Relaxed structures: Pm-3m BaSnO3(110) on F-43m ZnSe(110)

1 cell of BaSnO3(110) on 1 of ZnSe(110), with [001] along [1-10]; the film is strained by −3.2% and −3.2% in the plane and +2.2% along its normal. The learned potential PET-MAD placed the film on the substrate, for up to three pairs of terminations. DFT then relaxed up to 6 Å on each side of the interface, with the rest of the substrate held and the rest of the film rigid, and the same atoms of each slab alone.

The interface (7 Ba, 21 O, 10 Se, 7 Sn and 10 Zn atoms), relaxed in r2SCAN+rVV10:
55
Lattice="3.9914 0 0 0 5.6447 0 0 0 53.76" pbc="T T F"
Se 3.988 4.357 6.787
Zn 1.991 3.236 7.42
Zn 0.001 5.633 8.856
Se 1.995 1.408 8.957
Se 0.001 4.252 10.912
Zn 1.997 2.833 10.956
Zn 0 0 12.925
Se 1.996 1.411 12.925
Zn 1.996 2.822 14.921
Se 0 4.234 14.921
Zn 0 0 16.917
Se 1.996 1.411 16.917
Zn 1.996 2.822 18.912
Se 0 4.234 18.912
Zn 3.99 0.004 20.902
Se 1.995 1.409 20.908
Zn 1.993 2.8 22.919
Se 3.989 4.216 22.885
Zn 3.991 0.024 24.802
Se 1.994 1.478 24.949
O 0.011 4.699 26.544
Ba 2.009 3.35 27.671
Sn 0.014 0.409 27.979
O 2.01 0.587 28.058
O 0.014 2.012 29.203
O 0.015 4.755 29.487
Sn 0.014 3.264 30.845
Ba 2.01 0.452 30.889
O 2.01 3.243 30.885
O 0.014 1.853 32.34
O 0.014 4.676 32.34
Sn 0.014 0.442 33.83
O 2.01 0.442 33.83
Ba 2.01 3.264 33.83
O 0.014 1.853 35.319
O 0.014 4.676 35.319
Ba 2.01 0.442 36.809
Sn 0.014 3.264 36.809
O 2.01 3.264 36.809
O 0.014 1.853 38.298
O 0.014 4.676 38.298
Sn 0.014 0.442 39.787
O 2.01 0.442 39.787
Ba 2.01 3.264 39.787
O 0.014 1.853 41.277
O 0.014 4.676 41.277
Ba 2.009 0.463 42.722
Sn 0.014 3.264 42.777
O 2.01 3.257 42.765
O 0.014 4.792 44.107
O 0.013 1.947 44.379
Sn 0.015 0.38 45.69
O 2.01 0.763 45.894
Ba 2.01 3.384 45.921
O 0.013 4.548 46.959

The strained slab of Pm-3m BaSnO3(110) alone (7 Ba, 21 O and 7 Sn atoms), relaxed in r2SCAN+rVV10:
35
Lattice="3.9914 0 0 0 5.6447 0 0 0 33.6" pbc="T T F"
O 0.013 4.55 6.653
Ba 2.009 3.358 7.664
O 2.009 0.728 7.753
Sn 0.013 0.361 7.931
O 0.013 1.925 9.235
O 0.013 4.766 9.504
Sn 0.013 3.244 10.833
Ba 2.009 0.445 10.881
O 2.009 3.239 10.857
O 0.013 1.837 12.332
O 0.013 4.659 12.332
Sn 0.013 0.425 13.822
O 2.009 0.425 13.822
Ba 2.009 3.248 13.822
O 0.013 1.837 15.311
O 0.013 4.659 15.311
Ba 2.009 0.425 16.801
Sn 0.013 3.248 16.801
O 2.009 3.248 16.801
O 0.013 1.837 18.29
O 0.013 4.659 18.29
Sn 0.013 0.425 19.779
O 2.009 0.425 19.779
Ba 2.009 3.248 19.779
O 0.013 1.837 21.269
O 0.013 4.659 21.269
Ba 2.008 0.446 22.713
Sn 0.013 3.247 22.769
O 2.009 3.241 22.757
O 0.014 4.775 24.099
O 0.012 1.93 24.371
Sn 0.014 0.363 25.682
O 2.009 0.747 25.886
Ba 2.009 3.368 25.913
O 0.012 4.532 26.951
